Relaxed surfaces of Zr2NbGe2 (P4/mbm)

Miller indices refer to the conventional cell with roughly a = 7.0 Å, c = 3.8 Å. A slab's termination, or an adsorbate's site, needn't be the most stable one. Unless it was free, the lattice is the bulk crystal's, which may come from another functional.

A (211) slab (24 Ge, 12 Nb and 24 Zr atoms), relaxed in RPBE:
60
Lattice="10.3987 0 0 -4.7755 15.0163 0 0 0 22.2956" pbc="T T F"
Nb 2.024 0.674 8.02
Ge 4.806 3.473 8.271
Ge -1.551 7.335 8.319
Ge -2.778 10.979 8.27
Ge 1.272 14.832 8.293
Zr 1.172 6.867 8.526
Zr 4.004 14.421 8.531
Ge -0.409 2.028 8.651
Zr 6.548 5.839 8.743
Ge 2.356 9.516 8.69
Zr -1.049 13.337 8.73
Zr 4.763 10.993 8.832
Ge -3.923 13.265 8.845
Zr 1.918 3.492 8.898
Ge 3.666 5.701 8.887
Nb 2.028 12.229 8.938
Nb -0.875 4.726 8.951
Zr 7.14 2.314 9.227
Zr -0.464 9.801 9.233
Nb 4.082 1.271 9.734
Nb 7.084 8.849 9.886
Zr 4.042 7.838 10.618
Zr 1.233 0.31 10.734
Ge 8.8 0.769 10.915
Ge 7.656 4.416 10.892
Ge 1.213 8.276 10.866
Ge 0.055 11.937 10.854
Nb 1.83 5.542 11.148
Zr -1.142 6.832 11.132
Nb 4.641 13.051 11.148
Zr 1.694 14.318 11.118
Zr 4.801 4.252 11.163
Zr -2.811 11.783 11.178
Ge 2.446 2.809 11.429
Ge 6.402 6.669 11.403
Ge 5.258 10.315 11.38
Ge -1.171 14.164 11.441
Zr 2.426 10.774 11.562
Zr -0.382 3.246 11.677
Nb 6.974 2.236 12.409
Nb -0.423 9.814 12.562
Zr 4.123 1.284 13.063
Zr 6.919 8.771 13.068
Nb 4.534 6.359 13.345
Ge -0.007 5.384 13.409
Zr 1.741 7.593 13.398
Nb -3.144 13.872 13.357
Zr 9.295 0.092 13.464
Ge 2.807 12.836 13.451
Ge 1.303 1.569 13.606
Zr 7.51 5.246 13.553
Ge 4.069 9.056 13.644
Zr -0.067 12.764 13.566
Zr 2.488 4.218 13.769
Zr 5.279 11.68 13.765
Ge 6.437 0.106 14.025
Ge 5.21 3.75 13.977
Ge -1.147 7.611 14.024
Ge -2.389 11.269 14.002
Nb 1.635 10.411 14.275

A (211) slab with O added as an adsorbate (24 Ge, 12 Nb, 1 O and 24 Zr atoms), relaxed in RPBE with the first 33 atoms held:
61
Lattice="10.3987 0 0 -4.7755 15.0163 0 0 0 22.2956" pbc="T T F"
Nb 2.024 0.674 6.77
Ge 4.806 3.473 7.021
Ge -2.778 10.979 7.02
Ge 1.272 14.832 7.043
Ge -1.551 7.335 7.069
Zr 1.172 6.867 7.276
Zr 4.004 14.421 7.281
Ge -0.409 2.028 7.401
Ge 2.356 9.516 7.44
Zr 6.548 5.839 7.493
Zr -1.049 13.337 7.48
Zr 1.918 3.492 7.648
Ge 3.666 5.701 7.637
Zr 4.763 10.993 7.582
Ge -3.923 13.265 7.595
Nb -0.875 4.726 7.701
Nb 2.028 12.229 7.688
Zr 7.14 2.314 7.977
Zr -0.464 9.801 7.983
Nb 4.082 1.271 8.484
Nb 7.084 8.849 8.636
Zr 4.042 7.838 9.368
Zr 1.233 0.31 9.484
Ge 7.656 4.416 9.642
Ge 1.213 8.276 9.616
Ge 0.055 11.937 9.604
Ge 8.8 0.769 9.665
Zr 4.801 4.252 9.913
Nb 1.83 5.542 9.898
Zr -1.142 6.832 9.882
Zr -2.811 11.783 9.928
Nb 4.641 13.051 9.898
Zr 1.694 14.318 9.868
Ge 5.258 10.324 10.149
Ge 2.446 2.811 10.173
Ge 6.401 6.672 10.157
Ge -1.166 14.172 10.187
Zr 2.426 10.746 10.292
Zr -0.391 3.241 10.435
Nb 6.948 2.243 11.153
Nb -0.44 9.804 11.291
Zr 4.128 1.286 11.812
Zr 6.903 8.765 11.827
Nb 4.529 6.36 12.097
Zr 1.742 7.592 12.147
Ge 2.717 12.805 12.1
Nb -3.067 13.901 12.149
Ge -0.006 5.381 12.157
Ge 1.302 1.623 12.275
Zr 7.508 5.249 12.303
Zr -0.092 12.785 12.319
Zr 4.551 14.978 12.292
Ge 4.066 9.056 12.427
Zr 2.489 4.229 12.518
Zr 5.232 11.755 12.578
Ge 5.212 3.758 12.729
Ge -2.36 11.22 12.713
Ge 6.464 0.127 12.782
Ge -1.153 7.606 12.767
Nb 1.638 10.409 13.011
O 5.687 13.634 13.409
